Relaxed structures: Pm-3m FeNi3(100) on Fm-3m SrO(100)

1 cell of FeNi3(100) on 1 of SrO(100), with [001] along [011]; the film is strained by +3.9% and +3.9% in the plane and −4.3% along its normal. The learned potential PET-MAD placed the film on the substrate, for up to three pairs of terminations. DFT then relaxed up to 6 Å on each side of the interface, with the rest of the substrate held and the rest of the film rigid, and the same atoms of each slab alone.

The strained slab of Pm-3m FeNi3(100) alone (4 Fe and 12 Ni atoms), relaxed in r2SCAN+rVV10:
16
Lattice="3.6408 0 0 0 3.6408 0 0 0 25.6" pbc="T T F"
Fe 1.825 1.822 6.932
Ni 0.005 0.002 7.026
Ni 1.825 0.002 8.609
Ni 0.005 1.822 8.609
Ni 0.005 0.002 10.294
Fe 1.825 1.822 10.286
Ni 1.825 0.002 11.961
Ni 0.005 1.822 11.961
Ni 0.005 0.002 13.639
Fe 1.825 1.822 13.639
Ni 1.825 0.002 15.316
Ni 0.005 1.822 15.316
Ni 0.005 0.002 16.994
Fe 1.825 1.822 16.994
Ni 1.825 0.002 18.671
Ni 0.005 1.822 18.671

The interface (4 Fe, 12 Ni, 7 O and 7 Sr atoms), relaxed in r2SCAN+rVV10:
30
Lattice="3.6408 0 0 0 3.6408 0 0 0 43.2" pbc="T T F"
Sr 3.64 0 6.586
O 1.819 1.816 6.656
O 3.639 0.001 9.137
Sr 1.821 1.822 9.136
Sr 0 0 11.717
O 1.82 1.82 11.717
O 0 0 14.291
Sr 1.82 1.82 14.291
Sr 0 0 16.866
O 1.82 1.82 16.866
Sr 1.822 1.821 19.437
O 0.001 0.001 19.451
O 1.824 1.821 21.927
Sr 0.003 0.001 22.013
Ni 1.836 0.009 24.941
Ni 0.016 1.829 24.941
Ni 0.015 0.009 26.539
Fe 1.837 1.83 26.485
Ni 1.836 0.009 28.207
Ni 0.016 1.829 28.207
Ni 0.016 0.009 29.862
Fe 1.836 1.829 29.862
Ni 1.836 0.009 31.539
Ni 0.016 1.829 31.539
Ni 0.016 0.009 33.217
Fe 1.836 1.829 33.217
Ni 1.836 0.009 34.894
Ni 0.016 1.829 34.894
Ni 0.016 0.009 36.571
Fe 1.836 1.829 36.571

The strained slab of Pm-3m FeNi3(100) alone (4 Fe and 12 Ni atoms), relaxed in r2SCAN+rVV10:
16
Lattice="3.6408 0 0 0 3.6408 0 0 0 25.6" pbc="T T F"
Ni 1.836 0.009 7.014
Ni 0.016 1.829 7.014
Ni 0.016 0.009 8.611
Fe 1.836 1.829 8.569
Ni 1.836 0.009 10.294
Ni 0.016 1.829 10.294
Ni 0.016 0.009 11.961
Fe 1.836 1.829 11.961
Ni 1.836 0.009 13.639
Ni 0.016 1.829 13.639
Ni 0.016 0.009 15.316
Fe 1.836 1.829 15.316
Ni 1.836 0.009 16.994
Ni 0.016 1.829 16.994
Ni 0.016 0.009 18.671
Fe 1.836 1.829 18.671
